Relaxed structures from a DFT study of the reaction O-TaCl4* + BEt3 → O-TaEtCl3* + BEt2Cl (ligand swap with a co-reactant; following O-H* + TaCl5 → O-TaCl4* + HCl; the grafted Ta is bonded to one O and one OH of the surface) on α-cristobalite SiO2(101) with 4.9 single silanols per nm²

They can include metastable forms and reference structures, such as a clean host or a free molecule. Learned potentials proposed many of the starting structures, and made any amorphous part.

A slab (BC6Cl4H30O64Si32Ta), relaxed in r2SCAN+rVV10 with the first 40 atoms held:
138
Lattice="12.8567 0 0 -2.0524 12.6918 0 0 0 27.5" pbc="T T F"
H 7.08 2.814 6
H 3.353 5.987 6
H -0.375 9.16 6
H 8.755 12.333 6
H 1.73 0.184 6.474
H 10.859 3.357 6.474
H 7.132 6.53 6.474
H 3.405 9.703 6.474
O 5.86 1.102 7.332
O 2.133 4.275 7.332
O 11.262 7.448 7.332
O 7.535 10.621 7.332
Si 6.589 2.542 7.355
Si 2.862 5.715 7.355
Si -0.866 8.888 7.355
Si 8.264 12.061 7.355
Si 2.254 0.295 7.843
O 9.267 0.518 7.773
Si 11.383 3.467 7.843
O 5.539 3.691 7.773
Si 7.656 6.64 7.843
O 1.812 6.864 7.773
Si 3.929 9.813 7.843
O 10.941 10.037 7.773
O 0 2.816 7.898
O 9.129 5.989 7.898
O 5.402 9.162 7.898
O 1.675 12.335 7.898
Si 5.232 0.017 8.345
O 2.383 1.84 8.29
Si 1.505 3.19 8.345
O 11.512 5.013 8.29
Si 10.634 6.363 8.345
O 7.785 8.186 8.29
Si 6.907 9.536 8.345
O 4.058 11.358 8.29
O 7.806 2.577 8.414
O 4.078 5.75 8.414
O 0.351 8.923 8.414
O 9.481 12.096 8.414
Si 1.649 8.063 8.847
Si 9.104 1.717 8.861
O 10.406 2.673 8.864
Si 5.377 4.893 8.854
O 6.68 5.846 8.865
O 2.951 9.021 8.864
Si 10.786 11.239 8.853
O -0.776 12.201 8.86
O 5.221 0.68 9.819
O 1.509 3.85 9.811
O 10.615 6.997 9.83
O 6.974 10.176 9.82
O 1.448 7.461 10.331
O 8.91 1.144 10.365
O 5.169 4.336 10.356
O 10.657 10.657 10.355
O 0 2.247 11.243
Si 0.809 3.65 11.244
O 5.496 8.516 11.215
Si 4.549 0.474 11.266
O 9.202 5.364 11.327
Si 9.967 6.795 11.294
Si 6.296 9.922 11.25
O 1.68 11.768 11.256
O 5.251 11.129 11.524
O 3.566 1.69 11.643
O -0.181 4.881 11.559
O 8.956 8.013 11.627
Si 9.369 1.345 11.912
Si 5.643 4.551 11.892
Si 1.927 7.711 11.856
Si 11.087 10.932 11.895
O 7.104 3.922 12.123
O 3.401 7.098 12.098
O 2.053 9.298 12.132
O 10.848 0.762 12.169
O -1.657 12.513 12.194
O 9.449 2.906 12.299
O 5.771 6.115 12.276
Si 4.944 7.495 12.342
O -0.309 10.334 12.259
O 5.743 0.421 12.361
Si 12.394 1.175 12.377
O 1.976 3.68 12.359
Si 8.642 4.302 12.425
O 11.152 6.855 12.391
O 7.408 9.953 12.416
Si 1.258 10.673 12.369
Si -0.398 5.975 12.74
Si 4.992 12.23 12.668
O 8.322 0.504 12.845
Si 3.288 2.834 12.766
O 4.582 3.796 12.849
O 0.886 6.96 12.835
Si 8.775 9.144 12.788
O 10.002 10.19 12.822
O 5.219 8.284 13.749
O -0.211 1.826 13.845
O 1.728 11.294 13.818
O 8.77 4.935 13.911
O 4.589 11.314 14.023
O -0.745 5.239 14.144
H 5.062 10.463 14.081
H 0.7 1.802 14.172
O 2.856 2.192 14.19
H 9.659 5.083 14.257
O 8.694 8.498 14.262
H -0.302 4.414 14.363
H 8.061 7.792 14.417
H 4.765 7.958 14.535
H 3.53 1.727 14.71
H 3.792 5.92 14.727
H 5.378 5.325 15.24
Cl 2.56 8.886 15.233
Ta 2.723 11.231 15.435
Cl 5.301 0.837 15.523
C 4.351 5.498 15.572
H 1.629 5.956 15.716
H 3.903 4.519 15.759
H -0.638 6.189 16.736
H 4.846 7.317 16.675
H 0.144 7.764 16.717
C 1.545 6.108 16.799
C 4.27 6.389 16.809
Cl 0.988 11.435 16.867
Cl 4.424 10.803 16.974
C 0.203 6.756 17.137
H 1.575 5.081 17.205
B 2.847 6.79 17.36
H 4.798 5.905 17.645
H 0.062 6.849 18.215
C 2.782 7.736 18.615
H 1.938 8.432 18.552
H 3.687 8.342 18.723
H 1.692 6.277 19.837
C 2.609 6.868 19.878
H 3.441 6.171 19.999
H 2.566 7.484 20.779

A slab (BC6Cl4H30O64Si32Ta), relaxed in r2SCAN+rVV10 with the first 40 atoms held:
138
Lattice="12.8567 0 0 -2.0524 12.6918 0 0 0 27.5" pbc="T T F"
H 7.08 2.814 6
H 3.353 5.987 6
H -0.375 9.16 6
H 8.755 12.333 6
H 1.73 0.184 6.474
H 10.859 3.357 6.474
H 7.132 6.53 6.474
H 3.405 9.703 6.474
O 5.86 1.102 7.332
O 2.133 4.275 7.332
O 11.262 7.448 7.332
O 7.535 10.621 7.332
Si 6.589 2.542 7.355
Si 2.862 5.715 7.355
Si -0.866 8.888 7.355
Si 8.264 12.061 7.355
Si 2.254 0.295 7.843
O 9.267 0.518 7.773
Si 11.383 3.467 7.843
O 5.539 3.691 7.773
Si 7.656 6.64 7.843
O 1.812 6.864 7.773
Si 3.929 9.813 7.843
O 10.941 10.037 7.773
O 0 2.816 7.898
O 9.129 5.989 7.898
O 5.402 9.162 7.898
O 1.675 12.335 7.898
Si 5.232 0.017 8.345
O 2.383 1.84 8.29
Si 1.505 3.19 8.345
O 11.512 5.013 8.29
Si 10.634 6.363 8.345
O 7.785 8.186 8.29
Si 6.907 9.536 8.345
O 4.058 11.358 8.29
O 7.806 2.577 8.414
O 4.078 5.75 8.414
O 0.351 8.923 8.414
O 9.481 12.096 8.414
Si 1.649 8.064 8.844
Si 9.104 1.715 8.861
O 10.406 2.672 8.865
Si 5.378 4.894 8.855
O 6.681 5.847 8.864
O 2.951 9.021 8.864
Si 10.785 11.237 8.853
O -0.776 12.201 8.86
O 5.22 0.674 9.822
O 1.5 3.842 9.817
O 10.611 6.998 9.829
O 6.989 10.195 9.809
O 1.443 7.459 10.325
O 8.907 1.134 10.362
O 5.178 4.35 10.364
O 10.661 10.641 10.35
O 5.514 8.511 11.156
Si 6.304 9.924 11.231
Si 4.555 0.476 11.274
O 0.008 2.243 11.274
Si 0.813 3.646 11.261
O 9.223 5.348 11.329
Si 9.971 6.787 11.296
O 1.673 11.777 11.278
O 5.245 11.116 11.512
O -0.173 4.88 11.585
O 8.947 7.992 11.639
O 3.589 1.704 11.653
Si 1.94 7.713 11.842
Si 9.372 1.324 11.908
Si 5.656 4.568 11.899
Si -1.764 10.911 11.892
O 7.114 3.935 12.134
O 3.416 7.097 12.063
O 2.072 9.299 12.118
O 10.851 0.739 12.156
O -1.651 12.492 12.181
O 9.448 2.884 12.296
O 5.785 6.135 12.287
Si 4.954 7.513 12.299
O -0.302 10.315 12.258
O 5.753 0.414 12.364
Si 12.396 1.151 12.386
O 1.989 3.683 12.368
Si 8.66 4.288 12.429
O 11.161 6.861 12.385
O 7.411 9.951 12.4
Si 1.262 10.664 12.376
Si -0.387 5.994 12.748
Si 4.995 12.21 12.666
O 8.33 0.478 12.844
Si 3.305 2.846 12.776
O 0.907 6.968 12.832
Si 8.767 9.134 12.79
O 10.008 10.166 12.819
O 4.592 3.821 12.86
O 5.208 8.362 13.677
O 1.735 11.252 13.837
O -0.229 1.757 13.871
O 8.806 4.913 13.915
H 5.015 10.39 14
O 4.593 11.274 14.008
H 0.683 1.774 14.194
O 2.888 2.206 14.205
O -0.745 5.307 14.172
H 9.696 5.06 14.257
O 8.663 8.508 14.271
H 7.986 7.85 14.451
H 4.795 8.027 14.483
H -0.139 4.669 14.559
H 3.561 1.724 14.71
H 4.306 5.931 14.72
H 1.83 5.734 15.27
H 6.739 5.915 15.288
Cl 2.607 8.835 15.252
Ta 2.751 11.188 15.442
Cl 5.323 0.796 15.525
H 4.631 4.612 15.744
C 4.61 5.713 15.755
C 6.018 6.237 16.044
H 6.048 7.331 16.107
C 1.988 5.581 16.348
H 2.05 4.485 16.454
B 3.425 6.124 16.715
H -0.142 5.642 16.864
Cl 1.025 11.391 16.884
H 6.378 5.873 17.008
H 0.679 7.191 16.992
Cl 4.459 10.77 16.976
C 0.8 6.116 17.146
H 4.568 7.529 18.024
C 3.693 6.876 18.063
H 0.939 5.956 18.217
H 2.844 7.489 18.379
H 4.793 5.152 18.868
C 3.936 5.78 19.126
H 3.07 5.122 19.229
H 4.135 6.219 20.105

A slab (BC6Cl4H30O64Si32Ta), relaxed in r2SCAN+rVV10 with the first 40 atoms held:
138
Lattice="12.8567 0 0 -2.0524 12.6918 0 0 0 27.5" pbc="T T F"
H 7.08 2.814 6
H 3.353 5.987 6
H -0.375 9.16 6
H 8.755 12.333 6
H 1.73 0.184 6.474
H 10.859 3.357 6.474
H 7.132 6.53 6.474
H 3.405 9.703 6.474
O 5.86 1.102 7.332
O 2.133 4.275 7.332
O 11.262 7.448 7.332
O 7.535 10.621 7.332
Si 6.589 2.542 7.355
Si 2.862 5.715 7.355
Si -0.866 8.888 7.355
Si 8.264 12.061 7.355
Si 2.254 0.295 7.843
O 9.267 0.518 7.773
Si 11.383 3.467 7.843
O 5.539 3.691 7.773
Si 7.656 6.64 7.843
O 1.812 6.864 7.773
Si 3.929 9.813 7.843
O 10.941 10.037 7.773
O 0 2.816 7.898
O 9.129 5.989 7.898
O 5.402 9.162 7.898
O 1.675 12.335 7.898
Si 5.232 0.017 8.345
O 2.383 1.84 8.29
Si 1.505 3.19 8.345
O 11.512 5.013 8.29
Si 10.634 6.363 8.345
O 7.785 8.186 8.29
Si 6.907 9.536 8.345
O 4.058 11.358 8.29
O 7.806 2.577 8.414
O 4.078 5.75 8.414
O 0.351 8.923 8.414
O 9.481 12.096 8.414
Si 1.648 8.063 8.847
Si 9.104 1.717 8.862
O 10.407 2.672 8.865
Si 5.377 4.894 8.855
O 6.681 5.847 8.864
O 2.951 9.02 8.864
Si 10.785 11.238 8.854
O -0.776 12.2 8.86
O 5.217 0.677 9.821
O 1.51 3.847 9.812
O 10.624 7 9.827
O 6.98 10.175 9.82
O 1.437 7.461 10.329
O 8.905 1.152 10.37
O 5.177 4.345 10.362
O 10.653 10.658 10.356
O 0.007 2.233 11.241
Si 0.81 3.639 11.244
O 5.484 8.517 11.198
Si 6.298 9.916 11.248
Si 4.547 0.468 11.27
O 9.21 5.343 11.294
Si 9.968 6.779 11.283
O 1.675 11.764 11.262
O 5.257 11.126 11.522
O 3.569 1.687 11.65
O -0.187 4.865 11.56
O 8.947 7.985 11.621
Si 9.36 1.343 11.919
Si 5.641 4.565 11.9
Si 1.917 7.706 11.853
Si 11.076 10.922 11.9
O 7.104 3.945 12.144
O 3.391 7.091 12.082
O 2.043 9.292 12.138
O 10.842 0.764 12.17
O -1.671 12.501 12.211
O 9.437 2.902 12.321
O 5.762 6.129 12.289
Si 4.929 7.506 12.333
O -0.318 10.328 12.261
O 5.744 0.415 12.36
Si 12.389 1.171 12.38
O 1.975 3.674 12.361
Si 8.649 4.309 12.419
O 11.144 6.837 12.391
O 7.409 9.933 12.415
Si 1.249 10.669 12.374
Si -0.403 5.961 12.739
Si 4.989 12.219 12.671
Si 3.29 2.834 12.771
O 0.879 6.949 12.832
Si 8.769 9.113 12.785
O 9.989 10.17 12.817
O 8.318 0.496 12.851
O 4.58 3.802 12.851
O 5.18 8.327 13.724
O -0.22 1.834 13.844
O 1.717 11.288 13.823
O 8.819 4.989 13.885
H 5.013 10.415 14.037
O 4.577 11.291 14.013
O -0.752 5.224 14.143
H 0.689 1.805 14.176
O 2.86 2.197 14.198
H 9.717 5.055 14.234
O 8.678 8.444 14.248
H 8.323 7.555 14.325
H -0.314 4.393 14.354
H 4.81 7.961 14.537
H 3.533 1.729 14.717
H 3.878 5.914 14.725
H 5.503 5.409 15.213
Cl 2.536 8.878 15.244
Ta 2.719 11.217 15.438
Cl 5.304 0.825 15.52
C 4.475 5.537 15.564
H 1.736 5.93 15.717
H 4.082 4.54 15.777
H 4.898 7.401 16.623
H -0.523 6.032 16.792
C 1.663 6.054 16.805
C 4.376 6.445 16.787
H 0.182 7.643 16.769
Cl 0.991 11.429 16.88
Cl 4.43 10.786 16.963
H 1.745 5.021 17.186
C 0.3 6.636 17.178
B 2.944 6.782 17.36
H 4.951 6.007 17.618
H 0.178 6.713 18.26
C 2.855 7.709 18.626
H 1.974 8.359 18.591
H 3.73 8.359 18.727
H 1.881 6.158 19.836
C 2.754 6.813 19.879
H 3.635 6.176 19.983
H 2.673 7.411 20.789

A slab (BC6Cl4H30O64Si32Ta), relaxed in r2SCAN+rVV10 with the first 40 atoms held:
138
Lattice="12.8567 0 0 -2.0524 12.6918 0 0 0 27.5" pbc="T T F"
H 7.08 2.814 6
H 3.353 5.987 6
H -0.375 9.16 6
H 8.755 12.333 6
H 1.73 0.184 6.474
H 10.859 3.357 6.474
H 7.132 6.53 6.474
H 3.405 9.703 6.474
O 5.86 1.102 7.332
O 2.133 4.275 7.332
O 11.262 7.448 7.332
O 7.535 10.621 7.332
Si 6.589 2.542 7.355
Si 2.862 5.715 7.355
Si -0.866 8.888 7.355
Si 8.264 12.061 7.355
Si 2.254 0.294 7.843
O 9.266 0.518 7.774
Si 11.383 3.467 7.843
O 5.539 3.691 7.774
Si 7.656 6.64 7.843
O 1.812 6.864 7.774
Si 3.929 9.813 7.843
O 10.942 10.037 7.774
O 0 2.816 7.898
O 9.129 5.989 7.898
O 5.402 9.162 7.898
O 1.675 12.335 7.898
Si 5.232 0.017 8.345
O 2.383 1.84 8.29
Si 1.505 3.19 8.345
O 11.512 5.013 8.29
Si 10.634 6.363 8.345
O 7.785 8.186 8.29
Si 6.907 9.536 8.345
O 4.058 11.358 8.29
O 7.806 2.577 8.414
O 4.078 5.75 8.414
O 0.351 8.923 8.414
O 9.48 12.096 8.414
Si 1.649 8.064 8.845
Si 9.104 1.715 8.861
O 10.406 2.672 8.865
Si 5.378 4.894 8.857
O 6.681 5.847 8.864
O 2.952 9.02 8.865
Si 10.785 11.237 8.853
O -0.777 12.201 8.86
O 5.228 0.676 9.819
O 1.491 3.846 9.816
O 10.61 7.005 9.825
O 6.984 10.189 9.813
O 1.443 7.468 10.33
O 10.664 10.637 10.348
O 8.906 1.129 10.359
O 5.183 4.354 10.37
O 5.509 8.514 11.179
Si 6.303 9.925 11.239
Si 4.557 0.481 11.268
O 0.001 2.259 11.285
Si 0.811 3.659 11.265
O 9.212 5.358 11.319
Si 9.963 6.796 11.288
O 1.671 11.785 11.272
O 5.247 11.122 11.518
O 3.594 1.714 11.632
O -0.168 4.897 11.598
O 8.943 8.004 11.63
Si 1.935 7.727 11.848
Si 9.373 1.328 11.904
Si 5.657 4.57 11.907
Si -1.764 10.919 11.887
O 7.117 3.946 12.149
O 3.405 7.103 12.077
O 2.074 9.313 12.125
O 10.85 0.739 12.154
O -1.65 12.501 12.161
O 9.452 2.891 12.277
O 5.772 6.136 12.302
Si 4.943 7.516 12.318
O -0.302 10.324 12.261
O 5.752 0.419 12.362
Si 12.394 1.154 12.387
O 1.996 3.69 12.361
Si 8.668 4.295 12.425
O 11.15 6.869 12.379
O 7.409 9.955 12.409
Si 1.262 10.677 12.376
Si 4.996 12.221 12.666
O 8.328 0.491 12.844
Si 3.307 2.845 12.765
Si -0.394 6.015 12.755
O 0.896 6.994 12.84
Si 8.771 9.14 12.788
O 10.006 10.18 12.815
O 4.595 3.817 12.867
O 5.193 8.35 13.705
O 1.737 11.278 13.832
O -0.236 1.737 13.88
O 8.845 4.914 13.91
H 5.02 10.41 14.018
O 4.594 11.292 14.015
H 0.676 1.778 14.198
O 2.881 2.184 14.182
H 9.743 5.034 14.244
O -0.763 5.344 14.184
O 8.682 8.508 14.266
H 8.066 7.789 14.437
H 4.724 8.055 14.496
H 3.56 1.722 14.698
H -0.091 4.847 14.66
H 4.005 5.806 14.834
H 1.907 4.498 15.017
H 6.42 6.26 14.98
Cl 2.611 8.883 15.282
Ta 2.75 11.238 15.438
Cl 5.343 0.842 15.495
H 1.582 6.159 15.556
C 2.139 5.247 15.781
C 3.639 5.523 15.832
H 4.187 4.583 16.015
C 6.678 6.242 16.042
H 7.689 6.644 16.152
H 6.733 5.188 16.323
H 5.632 8.065 16.601
H 1.773 4.867 16.738
B 4.169 6.521 16.928
C 5.668 7.003 16.901
Cl 1.014 11.47 16.865
Cl 4.441 10.844 17.001
H 2.22 7.05 17.887
H 6.03 7.071 17.935
C 3.277 6.945 18.148
H 3.603 7.896 18.58
H 3.085 4.868 18.837
C 3.417 5.838 19.216
H 4.454 5.724 19.539
H 2.82 6.065 20.101

A slab (Cl4H15O64Si32Ta), relaxed in r2SCAN+rVV10 with the first 40 atoms held:
116
Lattice="12.8567 0 0 -2.0524 12.6918 0 0 0 27.5" pbc="T T F"
H 7.08 2.814 6
H 3.353 5.987 6
H -0.375 9.16 6
H 8.755 12.333 6
H 1.73 0.184 6.474
H 10.859 3.357 6.474
H 7.132 6.53 6.474
H 3.405 9.703 6.474
O 5.86 1.102 7.332
O 2.133 4.275 7.332
O 11.262 7.448 7.332
O 7.535 10.621 7.332
Si 6.589 2.542 7.355
Si 2.862 5.715 7.355
Si -0.866 8.888 7.355
Si 8.264 12.061 7.355
Si 2.254 0.294 7.843
O 9.266 0.518 7.774
Si 11.383 3.467 7.843
O 5.539 3.691 7.774
Si 7.656 6.64 7.843
O 1.812 6.864 7.774
Si 3.929 9.813 7.843
O 10.942 10.037 7.774
O 0 2.816 7.898
O 9.129 5.989 7.898
O 5.402 9.162 7.898
O 1.675 12.335 7.898
Si 5.232 0.017 8.345
O 2.383 1.84 8.29
Si 1.505 3.19 8.345
O 11.512 5.013 8.29
Si 10.634 6.363 8.345
O 7.785 8.186 8.29
Si 6.907 9.536 8.345
O 4.058 11.358 8.29
O 7.806 2.577 8.414
O 4.078 5.75 8.414
O 0.351 8.923 8.414
O 9.48 12.096 8.414
Si 1.652 8.062 8.848
Si 9.105 1.718 8.856
O 10.407 2.674 8.864
Si 5.375 4.89 8.851
O 6.678 5.846 8.864
O 2.949 9.026 8.864
Si 10.786 11.238 8.856
O -0.776 12.202 8.86
O 5.224 0.683 9.818
O 1.507 3.867 9.803
O 10.61 7.003 9.829
O 6.939 10.187 9.818
O 5.167 4.288 10.335
O 1.478 7.456 10.333
O 8.922 1.141 10.359
O 10.67 10.663 10.364
O 0.014 2.267 11.243
Si 0.81 3.677 11.238
Si 4.543 0.506 11.263
O 9.173 5.414 11.345
Si 9.959 6.831 11.298
O 5.471 8.558 11.256
Si 6.269 9.962 11.261
O 1.673 11.801 11.277
O 5.232 11.182 11.54
O 3.568 1.732 11.622
O -0.188 4.902 11.556
O 8.967 8.067 11.621
Si 9.394 1.381 11.894
Si 5.656 4.54 11.86
Si 1.945 7.718 11.861
Si -1.76 10.947 11.906
O 7.109 3.895 12.102
O 2.062 9.312 12.113
O 10.863 0.785 12.174
O 9.484 2.947 12.244
O 5.804 6.115 12.152
O 3.414 7.118 12.153
O -1.648 12.53 12.193
O 1.982 3.722 12.346
O -0.298 10.358 12.288
O 5.729 0.466 12.37
Si 12.41 1.197 12.378
Si 8.637 4.316 12.417
O 11.149 6.88 12.392
Si 4.974 7.477 12.361
O 7.411 10.024 12.396
Si 1.272 10.683 12.37
Si -0.4 5.998 12.738
Si 5.001 12.307 12.664
O 8.336 0.568 12.841
Si 3.29 2.872 12.752
O 0.882 6.987 12.828
Si 8.758 9.191 12.783
O 10.013 10.208 12.839
O 4.586 3.832 12.85
O -0.193 1.85 13.844
O 5.35 8.078 13.822
O 1.786 11.274 13.825
O 8.74 4.893 13.922
O -0.73 5.265 14.146
O 4.637 11.487 14.088
H 0.724 1.847 14.157
O 2.843 2.216 14.164
H -0.349 4.398 14.321
H 9.608 5.138 14.262
O 8.597 8.545 14.251
H 7.762 8.104 14.44
H 4.639 8.201 14.466
H 5.388 11.155 14.601
H 3.502 1.757 14.708
Cl 2.698 8.855 15.25
Ta 2.75 11.217 15.447
Cl 5.151 0.846 15.671
Cl 4.538 10.856 16.934
Cl 1.021 11.259 16.894

A slab (C2Cl3H20O64Si32Ta), relaxed in r2SCAN+rVV10 with the first 40 atoms held:
122
Lattice="12.8567 0 0 -2.0524 12.6918 0 0 0 27.5" pbc="T T F"
H 7.08 2.814 6
H 3.353 5.987 6
H -0.375 9.16 6
H 8.755 12.333 6
H 1.73 0.184 6.474
H 10.859 3.357 6.474
H 7.132 6.53 6.474
H 3.405 9.703 6.474
O 5.86 1.102 7.332
O 2.133 4.275 7.332
O 11.262 7.448 7.332
O 7.535 10.621 7.332
Si 6.589 2.542 7.355
Si 2.862 5.715 7.355
Si -0.866 8.888 7.355
Si 8.264 12.061 7.355
Si 2.254 0.295 7.843
O 9.267 0.518 7.773
Si 11.383 3.467 7.843
O 5.539 3.691 7.773
Si 7.656 6.64 7.843
O 1.812 6.864 7.773
Si 3.929 9.813 7.843
O 10.941 10.037 7.773
O 0 2.816 7.898
O 9.129 5.989 7.898
O 5.402 9.162 7.898
O 1.675 12.335 7.898
Si 5.232 0.017 8.345
O 2.383 1.84 8.29
Si 1.505 3.19 8.345
O 11.512 5.013 8.29
Si 10.634 6.363 8.345
O 7.785 8.186 8.29
Si 6.907 9.536 8.345
O 4.058 11.358 8.29
O 7.806 2.577 8.414
O 4.078 5.75 8.414
O 0.351 8.923 8.414
O 9.481 12.096 8.414
Si 1.651 8.062 8.845
Si 9.107 1.719 8.854
O 10.407 2.676 8.863
Si 5.376 4.891 8.851
O 6.679 5.846 8.864
O 2.949 9.024 8.864
Si 10.785 11.239 8.854
O -0.774 12.199 8.861
O 5.229 0.664 9.827
O 1.514 3.866 9.802
O 10.618 7.007 9.827
O 6.933 10.178 9.823
O 5.172 4.301 10.341
O 1.463 7.44 10.322
O 8.933 1.14 10.355
O 10.65 10.665 10.36
O 0.052 2.234 11.233
Si 0.826 3.656 11.238
Si 4.567 0.488 11.284
O 9.17 5.41 11.321
Si 9.964 6.822 11.292
O 5.466 8.56 11.275
Si 6.267 9.964 11.272
O 1.695 11.783 11.31
O 3.586 1.716 11.629
O -0.193 4.862 11.562
O 8.976 8.057 11.625
O 5.25 11.192 11.562
Si 1.94 7.688 11.847
Si 9.412 1.386 11.886
Si 5.666 4.545 11.866
Si -1.76 10.928 11.898
O 7.12 3.897 12.102
O 3.408 7.078 12.118
O 2.068 9.279 12.106
O 10.882 0.785 12.162
O 9.51 2.955 12.229
O 5.81 6.119 12.18
O -0.301 10.314 12.242
O -1.633 12.505 12.213
O 1.999 3.71 12.345
O 5.746 0.461 12.395
Si 12.431 1.18 12.374
Si 8.65 4.315 12.403
O 11.149 6.85 12.393
Si 4.956 7.472 12.364
O 7.418 10.008 12.403
Si 1.267 10.643 12.367
Si -0.401 5.966 12.736
Si 5.029 12.311 12.704
O 8.359 0.592 12.84
Si 3.309 2.86 12.752
O 0.881 6.954 12.818
Si 8.764 9.179 12.787
O 10.02 10.195 12.845
O 4.6 3.827 12.852
O -0.171 1.846 13.837
O 5.263 8.093 13.834
O 8.765 4.901 13.906
O 1.709 11.179 13.861
H 0.75 1.852 14.14
O -0.718 5.235 14.15
O 4.697 11.54 14.131
O 2.864 2.21 14.168
H 9.64 5.132 14.24
H -0.38 4.345 14.29
O 8.616 8.534 14.258
H 7.798 8.064 14.448
H 4.545 8.126 14.479
H 5.438 11.149 14.61
H 3.508 1.707 14.692
Cl 2.484 8.682 15.277
H -0.726 11.317 15.345
Ta 2.587 11.03 15.519
Cl 4.895 0.652 15.88
H 1.939 0.157 15.976
C -0.341 11.814 16.236
C 0.892 11.089 16.785
H 0.648 10.051 17.033
Cl 4.35 10.637 17.011
H -1.14 11.827 16.981
H 1.243 11.56 17.712

A slab (C2Cl3H20O64Si32Ta), relaxed in r2SCAN+rVV10 with the first 40 atoms held:
122
Lattice="12.8567 0 0 -2.0524 12.6918 0 0 0 27.5" pbc="T T F"
H 7.08 2.814 6
H 3.353 5.987 6
H -0.375 9.16 6
H 8.755 12.333 6
H 1.73 0.184 6.474
H 10.859 3.357 6.474
H 7.132 6.53 6.474
H 3.405 9.703 6.474
O 5.86 1.102 7.332
O 2.133 4.275 7.332
O 11.262 7.448 7.332
O 7.535 10.621 7.332
Si 6.589 2.542 7.355
Si 2.862 5.715 7.355
Si -0.866 8.888 7.355
Si 8.264 12.061 7.355
Si 2.254 0.295 7.843
O 9.267 0.518 7.773
Si 11.383 3.467 7.843
O 5.539 3.691 7.773
Si 7.656 6.64 7.843
O 1.812 6.864 7.773
Si 3.929 9.813 7.843
O 10.941 10.037 7.773
O 0 2.816 7.898
O 9.129 5.989 7.898
O 5.402 9.162 7.898
O 1.675 12.335 7.898
Si 5.232 0.017 8.345
O 2.383 1.84 8.29
Si 1.505 3.19 8.345
O 11.512 5.013 8.29
Si 10.634 6.363 8.345
O 7.785 8.186 8.29
Si 6.907 9.536 8.345
O 4.058 11.358 8.29
O 7.806 2.577 8.414
O 4.078 5.75 8.414
O 0.351 8.923 8.414
O 9.481 12.096 8.414
Si 1.65 8.062 8.846
Si 9.106 1.719 8.854
O 10.407 2.676 8.863
Si 5.376 4.891 8.852
O 6.679 5.846 8.863
O 2.949 9.024 8.865
Si 10.785 11.239 8.854
O -0.774 12.199 8.861
O 5.229 0.667 9.825
O 1.52 3.864 9.804
O 10.619 7.006 9.827
O 6.931 10.175 9.824
O 5.173 4.304 10.342
O 1.458 7.444 10.323
O 8.931 1.141 10.355
O 10.652 10.666 10.361
O 0.054 2.228 11.225
Si 0.831 3.648 11.239
Si 4.569 0.484 11.281
O 9.173 5.406 11.318
Si 9.966 6.818 11.292
O 5.467 8.555 11.279
Si 6.268 9.96 11.275
O 1.706 11.773 11.307
O 3.581 1.706 11.629
O -0.188 4.854 11.563
O 8.977 8.052 11.627
O 5.25 11.188 11.564
Si 1.938 7.682 11.849
Si 9.413 1.384 11.885
Si 5.666 4.543 11.868
Si -1.758 10.926 11.899
O 7.121 3.896 12.101
O 3.406 7.068 12.11
O 2.071 9.271 12.12
O 10.883 0.782 12.156
O 9.511 2.953 12.23
O 5.807 6.115 12.192
O -0.296 10.314 12.238
O -1.631 12.503 12.216
O 5.75 0.466 12.388
Si 12.431 1.177 12.369
O 1.998 3.692 12.354
Si 8.651 4.313 12.402
O 11.152 6.843 12.392
Si 4.95 7.469 12.367
O 7.42 10.003 12.404
Si 1.272 10.638 12.367
Si -0.4 5.957 12.737
Si 5.029 12.313 12.701
O 8.362 0.589 12.84
Si 3.313 2.847 12.757
O 0.882 6.946 12.821
Si 8.767 9.175 12.787
O 10.024 10.19 12.843
O 4.601 3.817 12.851
O -0.176 1.852 13.83
O 5.242 8.1 13.835
O 8.768 4.902 13.903
O 1.717 11.18 13.859
H 0.741 1.853 14.141
O -0.719 5.223 14.149
O 4.686 11.549 14.127
O 2.881 2.193 14.175
H 9.643 5.13 14.237
H -0.394 4.326 14.28
O 8.623 8.531 14.259
H 4.532 8.11 14.488
H 7.808 8.057 14.453
H 5.421 11.204 14.649
H 3.529 1.706 14.709
Cl 2.459 8.675 15.332
Ta 2.601 11.023 15.51
Cl 4.91 0.634 15.949
H 0.275 10.209 16.465
H 0.328 11.964 16.474
C 0.89 11.067 16.758
Cl 4.422 10.615 16.945
C 1.165 11.053 18.265
H 1.685 10.144 18.566
H 1.777 11.904 18.566
H 0.225 11.102 18.82
